Relaxed structures from a DFT study of one added water molecule (whole or as two hydroxyls) in amorphous In-Ga-Zn oxide (In:Ga:Zn = 2:1:3)

They can include metastable forms and reference structures, such as a clean host or a free molecule. Learned potentials proposed many of the starting structures, and made any amorphous part.

A periodic cell (Ga12H2In24O91Zn36), relaxed in r2SCAN:
165
Lattice="12.6329 0 0 0 12.6329 0 0 0 12.6329" pbc="T T T"
Zn 8.531 9.516 0.044
O 8.482 6.166 0.121
In 6.417 12.085 0.137
Ga 9.005 4.429 0.238
Zn 4.14 5.756 0.375
Zn 10.922 7.083 0.436
In 1.771 8.469 0.385
O 3.393 2.079 0.473
Ga 0.686 5.112 0.542
Zn 11.407 9.942 0.498
Zn 1.449 1.752 0.602
O 5.449 7.107 0.748
O 1.592 10.828 0.69
O 8.44 11.351 0.652
O 2.216 6.194 0.83
Zn 10.731 0.715 0.966
O 12.125 2.015 0.958
O 5.612 10.283 1.004
O 12.436 8.413 1.221
O 6.221 1.16 1.33
Zn 3.552 10.864 1.292
O 4.873 4.212 1.499
O 11.14 11.539 1.653
O 9.557 3.77 1.862
O 8.035 8.781 1.861
In 7.83 2.396 2.026
O 2.967 9.001 2.041
In 8.237 6.773 2.22
Zn 4.607 8.024 2.239
Zn 0.486 11.665 2.181
Zn 3.676 2.76 2.259
O 0.288 4.483 2.262
O 10.413 6.454 2.298
Ga 9.22 11.669 2.327
O 1.421 0.782 2.446
O 9.339 0.938 2.437
Ga 6.728 9.902 2.436
O 7.091 5.111 2.75
Zn 0.335 2.441 2.847
Zn 2.224 5.749 2.832
Zn 11.832 7.753 2.947
O 3.963 11.647 3.049
O 7.27 11.547 3.06
Zn 5.694 0.152 3.186
Ga 5.224 5.012 3.155
In 11.007 4.586 3.312
O 4.18 6.522 3.331
O 3.125 4.157 3.502
Zn 1.689 9.021 3.548
O 4.571 1.68 3.615
O 1.044 7.126 3.602
O 5.624 9.081 3.695
O 0.676 10.606 3.764
O 9.656 11.03 3.992
In 2.801 0.603 4.079
O 11.473 2.421 4.092
O 7.486 2.51 4.072
O 8.087 7.015 4.407
In 9.499 1.906 4.501
O 11.19 8.521 4.512
O 1.581 2.349 4.679
In 7.726 4.914 4.823
In 4.252 10.437 4.775
In 11.52 10.582 4.846
O 5.654 4.543 4.935
O 9.594 4.128 5.009
Zn 5.694 2.473 5.095
O 11.995 5.308 5.109
Zn 3.775 7.082 5.13
Zn 6.592 8.088 5.123
Zn 9.518 8.08 5.237
O 2.823 8.812 5.2
In 7.947 11.467 5.164
Ga 2.668 3.793 5.325
Ga 0.724 6.466 5.311
O 5.943 12.123 5.276
O 2.457 5.713 5.701
O 7.938 9.419 5.836
O 3.139 12.057 5.772
O 9.022 0.485 5.897
In 0.035 1.78 5.911
O 12.268 12.376 5.923
O 4.001 2.756 6.099
O 5.323 7.21 6.289
In 10.665 4.975 6.736
Zn 5.463 5.317 6.74
O 0.559 7.597 6.722
O 4.885 9.94 6.697
H 7.761 9.315 6.816
O 10.802 10.129 6.776
Zn 1.464 11.902 6.809
O 10.011 7.01 6.879
Ga 2.052 8.699 6.93
O 6.771 2.356 6.964
O 7.455 5.407 7.042
O 11.608 3.064 7.059
In 5.092 11.895 7.222
Zn 11.454 8.393 7.328
H 6.002 1.973 7.434
O 1.858 3.891 7.357
Zn 11.127 11.858 7.522
O 1.455 1.079 7.575
O 1.384 10.201 7.604
Zn 8.267 0.767 7.654
In 3.21 2.29 7.926
Zn 2.674 5.633 7.89
Zn 8.376 7.037 7.943
O 3.092 7.705 8.13
In 5.143 8.42 8.132
O 7 12.033 8.212
O 4.52 4.657 8.287
O 7.26 8.604 8.281
Zn 0.305 3.823 8.44
In 7.493 3.816 8.433
O 9.546 3.982 8.392
O 4.772 0.868 8.485
Zn 10.568 2.292 8.533
O 9.97 0.493 8.577
O 11.848 5.405 8.853
O 12.285 11.925 9.148
O 11.88 8.495 9.268
Zn 0.481 10.084 9.341
Zn 0.765 0.92 9.43
O 5.054 10.211 9.445
O 7.688 1.979 9.496
In 7.295 10.322 9.614
Ga 6.291 0.702 9.685
O 12.182 2.48 9.694
O 2.101 5.732 9.832
O 9.21 6.894 9.81
O 2.596 2.341 9.897
Zn 10.168 5.18 9.863
Ga 5.075 5.277 9.921
O 5.108 7.119 10.012
O 9.348 10.373 9.973
O 6.903 4.968 10.13
In 0.185 6.742 10.131
Zn 10.205 8.669 10.242
Zn 3.078 7.565 10.254
O 2.092 10.995 10.28
In 10.524 12.014 10.391
Ga 3.792 10.479 10.744
Zn 2.43 4.055 10.785
O 7.011 12.061 10.835
O 5.365 1.63 11.031
In 7.471 6.84 10.987
O 1.343 8.189 11.012
Zn 8.681 2.157 11.131
In 3.395 0.973 11.259
O 9.974 3.889 11.366
O 4.307 4.537 11.439
O 7.187 8.872 11.369
O 1.239 0.686 11.539
O 11.936 10.923 11.567
O 10.212 1.069 11.674
In 11.778 2.766 11.679
Ga 1.021 11.498 11.711
O 3.676 8.926 11.751
O 12.069 5.913 12.048
O 4.18 11.809 12.038
O 1.085 3.644 12.136
O 10.178 8.638 12.233
Zn 5.495 8.703 12.304
In 5.465 2.948 12.567
O 7.644 3.112 12.614

A periodic cell (Ga12H2In24O91Zn36), relaxed in HSE06:
165
Lattice="12.6329 0 0 0 12.6329 0 0 0 12.6329" pbc="T T T"
O 8.475 6.155 0.137
Zn 8.523 9.506 0.051
In 6.415 12.074 0.132
Ga 9.002 4.424 0.258
Zn 4.138 5.742 0.382
Zn 10.953 7.097 0.438
In 1.77 8.459 0.392
O 3.399 2.101 0.47
Ga 0.681 5.095 0.547
Zn 11.417 9.945 0.491
Zn 1.45 1.742 0.584
O 1.586 10.829 0.687
O 8.425 11.34 0.666
O 2.209 6.168 0.844
O 5.416 7.113 0.762
Zn 10.728 0.691 0.933
O 12.124 1.99 0.927
O 5.612 10.287 0.996
O 12.442 8.415 1.226
O 6.225 1.143 1.315
Zn 3.548 10.851 1.289
O 4.902 4.204 1.514
O 11.131 11.534 1.655
O 9.544 3.762 1.875
O 8.019 8.78 1.867
In 7.838 2.359 2.009
O 2.948 8.992 2.039
O 0.245 4.456 2.249
In 8.27 6.794 2.232
Zn 0.487 11.662 2.184
Zn 3.693 2.772 2.271
O 10.417 6.445 2.296
Zn 4.593 8.028 2.256
Ga 9.223 11.666 2.327
O 1.419 0.794 2.444
O 9.343 0.931 2.425
Ga 6.719 9.911 2.43
Zn 0.3 2.424 2.839
O 7.112 5.165 2.762
Zn 2.237 5.755 2.839
Zn 11.836 7.737 2.955
Ga 5.265 5.041 3.142
O 7.265 11.546 3.066
O 3.956 11.639 3.051
Zn 5.679 0.143 3.177
In 10.997 4.579 3.314
O 4.185 6.513 3.341
O 3.09 4.147 3.506
O 4.566 1.671 3.621
O 1.042 7.118 3.612
Zn 1.686 9.022 3.559
O 5.619 9.098 3.696
O 0.65 10.598 3.764
O 7.486 2.503 4.038
O 9.654 11.044 3.996
In 2.798 0.607 4.067
O 11.454 2.418 4.102
O 8.099 7.031 4.418
In 9.481 1.911 4.487
O 11.17 8.536 4.491
O 1.579 2.327 4.701
In 7.735 4.944 4.822
In 4.256 10.451 4.79
In 11.509 10.578 4.846
O 5.675 4.551 4.919
O 9.581 4.13 5.005
Zn 5.695 2.494 5.09
O 11.975 5.32 5.107
Zn 3.771 7.079 5.14
Zn 6.597 8.104 5.117
In 7.942 11.47 5.149
O 2.833 8.818 5.194
Ga 2.664 3.783 5.326
Ga 0.723 6.453 5.316
Zn 9.525 8.089 5.264
O 5.936 12.083 5.287
O 2.45 5.703 5.704
O 3.127 12.066 5.745
O 7.93 9.44 5.847
O 8.982 0.499 5.873
In 0.029 1.779 5.912
O 12.255 12.386 5.915
O 4.007 2.773 6.109
O 5.328 7.226 6.288
In 10.654 4.967 6.726
Zn 5.484 5.331 6.733
O 0.571 7.603 6.705
O 4.828 9.955 6.727
H 7.748 9.329 6.82
O 10.823 10.118 6.773
Zn 1.462 11.902 6.78
O 10.018 7 6.89
Ga 2.062 8.703 6.922
O 6.767 2.377 6.976
O 7.468 5.405 7.04
O 11.615 3.071 7.052
In 5.113 11.892 7.233
Zn 11.473 8.381 7.339
H 6.001 1.995 7.439
O 1.867 3.876 7.358
Zn 11.133 11.854 7.513
O 1.448 1.069 7.579
O 1.379 10.201 7.578
Zn 8.265 0.762 7.65
In 3.197 2.263 7.911
Zn 2.693 5.617 7.897
Zn 8.378 7.046 7.953
O 3.096 7.716 8.123
In 5.139 8.429 8.137
O 7 12.035 8.227
O 4.539 4.693 8.287
O 7.252 8.618 8.278
Zn 0.307 3.828 8.435
In 7.503 3.823 8.433
O 9.55 3.982 8.386
O 4.783 0.869 8.469
Zn 10.586 2.294 8.531
O 9.973 0.498 8.559
O 11.856 5.405 8.869
O 12.274 11.924 9.15
O 11.898 8.486 9.286
Zn 0.483 10.093 9.311
Zn 0.767 0.914 9.434
O 7.684 1.99 9.497
O 5.062 10.203 9.462
In 7.291 10.32 9.623
Ga 6.292 0.709 9.685
O 12.188 2.478 9.701
O 2.097 5.716 9.825
O 9.22 6.897 9.814
O 2.627 2.335 9.888
Zn 10.175 5.176 9.861
Ga 5.086 5.298 9.922
O 5.088 7.133 10.014
O 9.339 10.383 9.98
O 6.915 5.001 10.111
In 0.197 6.726 10.142
Zn 3.077 7.563 10.25
Zn 10.217 8.685 10.249
O 2.08 10.956 10.28
In 10.521 12.017 10.375
Ga 3.789 10.48 10.745
Zn 2.445 4.045 10.787
O 6.993 12.058 10.836
O 5.372 1.639 11.033
In 7.512 6.832 11.003
O 1.355 8.139 11.044
Zn 8.675 2.168 11.135
In 3.412 0.99 11.269
O 9.975 3.891 11.385
O 4.329 4.539 11.438
O 7.189 8.847 11.369
O 1.275 0.669 11.524
O 10.204 1.064 11.649
O 11.929 10.96 11.577
In 11.772 2.768 11.674
Ga 1.027 11.49 11.704
O 3.669 8.942 11.761
O 4.172 11.819 12.021
O 1.075 3.639 12.127
O 12.077 5.91 12.053
O 10.178 8.642 12.241
Zn 5.487 8.683 12.293
In 5.465 2.947 12.57
O 7.638 3.112 12.625

A periodic cell (Ga12H2In24O91Zn36), relaxed in r2SCAN:
165
Lattice="12.6329 0 0 0 12.6329 0 0 0 12.6329" pbc="T T T"
Ga 8.946 4.477 0.134
Zn 8.518 9.451 0.067
In 6.406 12.062 0.068
O 3.413 2.081 0.409
Zn 4.121 5.678 0.444
In 1.79 8.471 0.391
Zn 1.465 1.762 0.504
Ga 0.696 5.097 0.526
Zn 10.984 7.103 0.483
Zn 11.439 9.943 0.454
O 1.614 10.843 0.645
O 8.431 11.281 0.678
O 2.234 6.168 0.842
Zn 10.79 0.655 0.864
O 12.141 1.997 0.888
O 5.388 7.14 0.866
O 5.562 10.324 1.029
O 12.481 8.455 1.237
O 6.251 1.1 1.301
Zn 3.543 10.9 1.293
O 4.955 4.202 1.545
O 11.215 11.526 1.617
In 7.301 6.683 1.706
O 9.487 3.834 1.771
In 7.928 2.283 1.887
O 7.834 8.693 1.853
O 2.921 9.041 2.08
Zn 0.558 11.696 2.146
Zn 3.72 2.672 2.215
O 0.378 4.428 2.252
O 10.665 6.389 2.292
Ga 9.28 11.632 2.296
O 1.507 0.81 2.388
O 9.425 0.889 2.369
Zn 4.478 8.016 2.39
Ga 6.639 9.94 2.487
Zn 0.386 2.405 2.805
Zn 2.162 5.629 2.847
Zn 11.933 7.711 2.973
O 6.873 5.343 3.136
O 7.281 11.529 3.12
O 3.978 11.661 3.076
Zn 5.75 0.174 3.187
H 9.626 6.918 3.201
H 8.606 8.103 3.225
In 11.023 4.527 3.262
Ga 5.029 4.861 3.358
O 4.069 6.455 3.371
O 3.156 4.062 3.529
O 4.609 1.675 3.599
O 1.106 7.073 3.646
Zn 1.601 8.987 3.566
O 5.529 9.1 3.733
O 8.862 7.322 3.777
O 0.845 10.716 3.776
O 7.558 2.446 3.917
O 9.744 10.976 3.926
O 11.497 2.408 4.018
In 2.847 0.634 4.113
In 9.543 1.846 4.453
O 11.445 8.582 4.541
O 1.574 2.313 4.665
In 4.029 10.377 4.737
In 11.636 10.654 4.794
O 9.608 4.112 4.929
In 7.598 4.418 4.931
O 5.493 4.332 5.094
O 12.016 5.245 5.085
Zn 3.742 7.037 5.167
In 8.023 11.442 5.179
Ga 0.734 6.393 5.339
Zn 9.683 8.474 5.345
O 2.758 8.758 5.255
Zn 5.75 2.081 5.351
Ga 2.716 3.684 5.389
O 6.124 12.553 5.356
Zn 6.376 8.606 5.542
O 8.022 9.424 5.629
O 2.478 5.636 5.744
O 3.173 12.021 5.811
O 9.22 0.39 5.861
In 0.032 1.791 5.903
O 12.272 12.391 5.909
O 3.93 2.434 6.087
O 5.272 7.25 6.329
O 5.103 9.949 6.538
O 7.204 2.527 6.684
In 10.624 4.981 6.664
O 10.782 10.109 6.693
Zn 5.511 5.376 6.752
O 10.054 7.056 6.781
O 0.556 7.466 6.797
Zn 1.439 11.897 6.824
O 7.502 5.486 6.896
O 11.582 3.059 7.025
Ga 1.974 8.637 6.977
In 5.129 11.952 7.135
O 1.871 3.78 7.321
Zn 11.492 8.397 7.335
Zn 10.958 11.9 7.414
Zn 8.176 0.924 7.474
O 1.282 10.17 7.531
O 1.423 1.037 7.604
Zn 8.413 7.116 7.763
Zn 2.657 5.551 7.877
In 3.22 2.175 7.963
O 4.498 4.665 8.243
O 3.062 7.732 8.175
In 5.067 8.417 8.182
O 7.007 12.068 8.164
In 7.479 3.814 8.294
O 9.541 4.021 8.333
Zn 0.291 3.8 8.394
O 9.857 0.523 8.529
Zn 10.516 2.302 8.49
O 7.15 8.336 8.604
O 4.606 0.632 8.668
O 11.865 5.385 8.832
O 12.181 11.915 9.053
O 11.898 8.493 9.271
Zn 0.401 10.122 9.29
Zn 0.673 0.879 9.415
O 7.62 2.016 9.444
O 5.024 10.185 9.395
Ga 6.294 0.686 9.631
In 7.289 10.331 9.555
O 12.145 2.469 9.662
O 9.281 6.928 9.725
Zn 10.146 5.199 9.795
O 2.095 5.7 9.793
O 2.646 2.395 9.905
O 6.901 5.012 9.945
Ga 5.061 5.222 9.898
O 9.337 10.332 9.914
In 0.174 6.71 10.117
O 5.036 7.069 10.069
Zn 10.216 8.652 10.248
O 2.042 10.905 10.235
Zn 3.051 7.507 10.288
In 10.453 12.024 10.317
In 7.371 7.007 10.568
Ga 3.758 10.449 10.703
Zn 2.445 4.069 10.793
O 7.054 12.045 10.788
Zn 8.649 2.167 11.04
O 5.425 1.572 11.059
O 1.344 8.101 11.054
In 3.442 0.948 11.155
O 9.948 3.915 11.304
O 1.274 0.662 11.445
O 7.135 8.915 11.41
O 4.341 4.531 11.462
O 11.91 10.956 11.517
O 10.172 1.073 11.624
In 11.741 2.805 11.64
Ga 1.014 11.487 11.668
O 3.671 8.921 11.77
O 4.171 11.781 11.971
O 1.077 3.64 12.101
O 12.067 5.896 12.056
O 10.184 8.617 12.257
Zn 5.471 8.744 12.35
O 7.624 3.103 12.547
In 5.462 2.921 12.563
O 8.202 6.132 12.557

A periodic cell (Ga12H2In24O91Zn36), relaxed in HSE06:
165
Lattice="12.6329 0 0 0 12.6329 0 0 0 12.6329" pbc="T T T"
Ga 8.939 4.466 0.134
Zn 8.51 9.423 0.085
In 6.415 12.049 0.082
O 3.416 2.098 0.411
Zn 4.117 5.661 0.446
In 1.785 8.469 0.396
Zn 11.446 9.947 0.444
Zn 1.461 1.761 0.49
Ga 0.697 5.084 0.528
Zn 11.013 7.113 0.495
O 1.608 10.845 0.644
O 8.416 11.254 0.699
Zn 10.783 0.654 0.842
O 12.136 1.995 0.86
O 2.232 6.145 0.853
O 5.361 7.142 0.871
O 5.566 10.321 1.026
O 6.258 1.089 1.297
O 12.487 8.463 1.25
Zn 3.541 10.888 1.292
O 4.975 4.194 1.55
O 11.207 11.533 1.606
In 7.264 6.673 1.666
O 9.473 3.833 1.771
In 7.926 2.273 1.881
O 7.812 8.661 1.873
O 2.906 9.032 2.073
Zn 0.554 11.694 2.146
Zn 3.743 2.675 2.223
O 0.364 4.414 2.247
O 10.666 6.381 2.296
Ga 9.292 11.634 2.293
O 1.499 0.823 2.386
O 9.417 0.889 2.357
Zn 4.466 8.019 2.406
Ga 6.638 9.935 2.486
Zn 0.361 2.398 2.803
Zn 2.161 5.63 2.854
Zn 11.927 7.696 2.986
O 6.86 5.391 3.139
O 7.276 11.518 3.123
O 3.966 11.651 3.08
Zn 5.741 0.162 3.2
H 9.619 6.917 3.228
H 8.576 8.067 3.232
In 11.018 4.531 3.258
Ga 5.025 4.873 3.362
O 4.062 6.458 3.386
O 3.16 4.063 3.538
O 4.597 1.66 3.611
Zn 1.598 8.991 3.572
O 1.103 7.071 3.66
O 5.515 9.119 3.733
O 8.877 7.322 3.804
O 0.825 10.717 3.777
O 7.571 2.473 3.898
O 9.753 10.989 3.922
O 11.483 2.413 4.023
In 2.837 0.629 4.096
In 9.533 1.855 4.441
O 11.446 8.596 4.539
O 1.58 2.299 4.683
In 4.026 10.389 4.748
In 11.63 10.653 4.798
O 9.602 4.121 4.916
In 7.604 4.445 4.897
O 5.516 4.336 5.081
O 12.003 5.26 5.083
Zn 3.737 7.041 5.183
In 8.033 11.446 5.159
Ga 0.733 6.389 5.348
O 2.763 8.771 5.257
Zn 5.749 2.102 5.363
Ga 2.716 3.679 5.396
Zn 9.685 8.483 5.352
O 6.137 12.55 5.358
Zn 6.365 8.636 5.538
O 8.019 9.445 5.628
O 9.201 0.402 5.832
O 2.471 5.629 5.75
O 3.17 12.036 5.79
In 0.032 1.79 5.902
O 12.268 12.4 5.9
O 3.942 2.467 6.112
O 5.276 7.266 6.337
O 5.088 9.968 6.545
In 10.608 4.977 6.641
O 7.207 2.516 6.694
Zn 5.533 5.386 6.741
O 10.798 10.102 6.693
O 10.058 7.049 6.787
O 0.572 7.471 6.794
Zn 1.442 11.896 6.803
O 7.518 5.472 6.878
O 11.59 3.068 7.01
Ga 1.982 8.643 6.979
In 5.159 11.96 7.127
O 1.874 3.77 7.327
Zn 11.501 8.383 7.345
Zn 10.974 11.894 7.412
Zn 8.176 0.909 7.468
O 1.288 10.173 7.525
O 1.415 1.03 7.604
Zn 8.414 7.103 7.769
Zn 2.671 5.534 7.885
In 3.203 2.148 7.957
O 4.512 4.703 8.238
O 3.076 7.76 8.181
In 5.074 8.427 8.187
O 7.01 12.061 8.183
In 7.496 3.804 8.28
O 9.551 4.026 8.318
Zn 0.283 3.808 8.388
O 9.868 0.526 8.512
Zn 10.533 2.304 8.479
O 4.62 0.632 8.64
O 7.149 8.345 8.604
O 11.876 5.387 8.865
O 12.177 11.914 9.058
O 11.906 8.485 9.287
Zn 0.404 10.124 9.279
Zn 0.675 0.875 9.418
O 7.617 2.016 9.444
O 5.034 10.171 9.415
Ga 6.289 0.688 9.632
In 7.285 10.334 9.57
O 12.149 2.465 9.664
O 9.273 6.932 9.729
Zn 10.145 5.201 9.789
O 2.102 5.699 9.794
O 2.67 2.384 9.901
O 6.91 5.022 9.906
Ga 5.074 5.229 9.892
O 9.327 10.344 9.931
In 0.186 6.704 10.134
O 5.051 7.07 10.079
O 2.04 10.887 10.241
Zn 3.056 7.511 10.283
Zn 10.215 8.66 10.255
In 10.457 12.024 10.303
In 7.366 7.009 10.549
Ga 3.759 10.455 10.705
Zn 2.457 4.06 10.788
O 7.023 12.041 10.8
O 5.416 1.588 11.048
Zn 8.642 2.163 11.042
O 1.352 8.073 11.079
In 3.45 0.959 11.177
O 9.952 3.914 11.312
O 1.298 0.651 11.441
O 7.137 8.894 11.416
O 4.361 4.53 11.457
O 11.913 10.975 11.517
O 10.168 1.063 11.601
In 11.738 2.808 11.629
Ga 1.02 11.483 11.665
O 3.664 8.932 11.768
O 4.167 11.788 11.967
O 1.069 3.64 12.088
O 12.079 5.901 12.066
O 10.187 8.616 12.268
Zn 5.462 8.737 12.342
O 8.168 6.104 12.545
In 5.463 2.92 12.557
O 7.619 3.091 12.552
